Relaxed structures from a DFT study of interstitial Al in AlN (P63mc)

They can include metastable forms, forms that only their symmetry keeps from distorting, and reference structures, such as a clean host or a free molecule. Many lattices were held, and may come from another functional. Learned potentials proposed many of the starting structures, and made any amorphous part.

A supercell with the defect (81 Al and 80 N atoms, net moment 1 μB), relaxed in HSE06:
161
Lattice="-12.4285 0 0 6.2142 -5.3817 9.9579 -1.5536 13.4542 0" pbc="T T T"
Al -6.215 1.79 0.004
Al -10.899 4.438 0.006
Al -1.53 4.438 0.01
Al -12.429 7.151 0.013
Al -10.896 9.877 0.001
Al -0.001 0.412 1.4
N -7.779 -0.885 1.899
N -4.651 -0.884 1.9
N -9.301 1.796 1.922
N -6.214 1.801 1.901
N -3.126 1.798 1.927
N -10.903 4.431 1.913
N -1.53 4.432 1.921
N -7.771 4.484 1.9
N -4.654 4.484 1.902
N -9.336 7.169 1.898
N -6.207 7.184 1.893
N -3.093 7.16 1.895
N -0.005 7.161 1.907
N -10.901 9.889 1.902
N -7.768 9.874 1.898
N -4.639 9.89 1.896
N -1.548 9.879 1.891
N -10.931 -0.781 1.967
N -1.496 -0.783 1.969
Al -7.74 0.908 2.496
Al -4.688 0.908 2.499
Al -9.317 3.595 2.499
Al -6.211 3.595 2.483
Al -3.114 3.596 2.511
Al -10.887 6.247 2.479
Al -1.548 6.247 2.496
Al -7.767 6.282 2.459
Al -4.653 6.278 2.472
Al -9.331 8.973 2.461
Al -6.206 8.981 2.464
Al -3.098 8.953 2.469
Al -0.006 8.951 2.482
Al -10.889 11.685 2.475
Al -7.768 11.669 2.474
Al -4.647 11.685 2.473
Al -0.001 3.525 2.587
Al -1.552 11.592 2.6
N -0.002 1.634 2.79
Al -10.645 0.943 2.852
Al -1.785 0.941 2.857
N -9.33 -1.794 4.364
N -6.215 -1.78 4.374
N -3.1 -1.791 4.362
N -7.753 0.908 4.395
N -4.673 0.908 4.397
N -9.325 3.574 4.402
N -6.205 3.584 4.384
N -3.11 3.58 4.421
N -7.766 6.266 4.352
N -4.649 6.273 4.368
N -1.561 6.275 4.398
N 1.549 6.27 4.373
N -9.326 8.969 4.363
N -6.208 8.97 4.365
N -3.091 8.962 4.363
N -0.016 8.957 4.372
N 0 -1.8 4.462
N -0.003 3.651 4.493
N -1.691 0.856 4.669
N 1.688 0.854 4.664
Al -0.001 1.778 4.896
Al -9.324 7.158 4.917
Al -6.21 7.159 4.916
Al -7.768 9.873 4.925
Al -4.64 9.87 4.919
Al 1.534 9.866 4.922
Al -7.781 -0.89 4.959
Al -4.649 -0.89 4.959
Al -6.213 1.795 4.994
Al -7.763 4.474 4.952
Al -4.664 4.492 4.985
Al -1.561 4.495 5.028
Al 1.56 4.493 5.018
Al -3.108 7.174 4.974
Al 0 7.163 4.975
Al -1.554 9.838 5.012
Al -1.581 -0.943 5.086
Al 1.581 -0.944 5.085
Al -9.24 1.82 5.113
Al -3.19 1.823 5.119
N -6.213 -3.585 6.829
N -3.061 -3.565 6.79
N 3.065 -3.567 6.793
N -7.791 -0.891 6.846
N -4.636 -0.89 6.848
N -7.761 4.447 6.837
N -9.322 7.145 6.8
N -6.21 7.146 6.797
N 0 -3.605 6.899
N -6.211 1.777 6.895
N 0 1.793 6.878
N -4.668 4.486 6.888
N -1.569 4.493 6.923
N 1.57 4.487 6.914
N -3.113 7.177 6.88
N 0.005 7.173 6.881
N -1.552 -0.926 6.957
N 1.552 -0.93 6.955
N -3.145 1.817 6.983
N 3.143 1.806 6.974
Al -6.155 8.958 7.287
Al 3.051 8.956 7.292
Al -6.214 -1.758 7.371
Al -7.764 6.245 7.367
Al -3.114 -1.813 7.485
Al 0 -1.818 7.518
Al 3.116 -1.814 7.485
Al -7.754 0.878 7.511
Al -4.673 0.879 7.515
Al -1.549 0.903 7.462
Al 1.549 0.898 7.459
Al -6.215 3.575 7.47
Al -3.12 3.61 7.518
Al 0.002 3.579 7.46
Al 3.121 3.598 7.504
Al -4.671 6.282 7.46
Al -1.555 6.289 7.481
Al 1.563 6.283 7.468
Al -3.115 8.971 7.473
Al 0.01 8.969 7.472
N -4.519 -4.485 9.112
N 4.522 -4.485 9.117
N -6.215 -1.758 9.24
N -7.765 6.183 9.236
N -1.549 -4.477 9.376
N 1.55 -4.476 9.376
N -3.114 -1.804 9.383
N -0.001 -1.8 9.404
N 3.115 -1.805 9.384
N -4.666 0.867 9.404
N -1.554 0.9 9.378
N 1.552 0.891 9.373
N 4.668 0.864 9.401
N -6.211 3.56 9.374
N -3.118 3.603 9.408
N 0.005 3.599 9.375
N 3.111 3.575 9.396
N -4.69 6.29 9.374
N -1.554 6.294 9.382
N 1.582 6.295 9.38
Al -6.211 -3.627 9.494
Al -6.291 7.229 9.808
Al 3.185 7.226 9.809
Al -3.124 -3.6 9.946
Al 3.125 -3.6 9.948
Al 0.004 1.796 9.944
Al 3.11 1.772 9.95
Al 1.566 4.495 9.948
Al 4.667 4.466 9.936
Al -3.123 7.186 9.95
Al -1.561 -0.897 9.953
Al 1.561 -0.901 9.954
Al -3.114 1.788 9.952
Al -1.55 4.494 9.954
Al 0.014 7.189 9.951
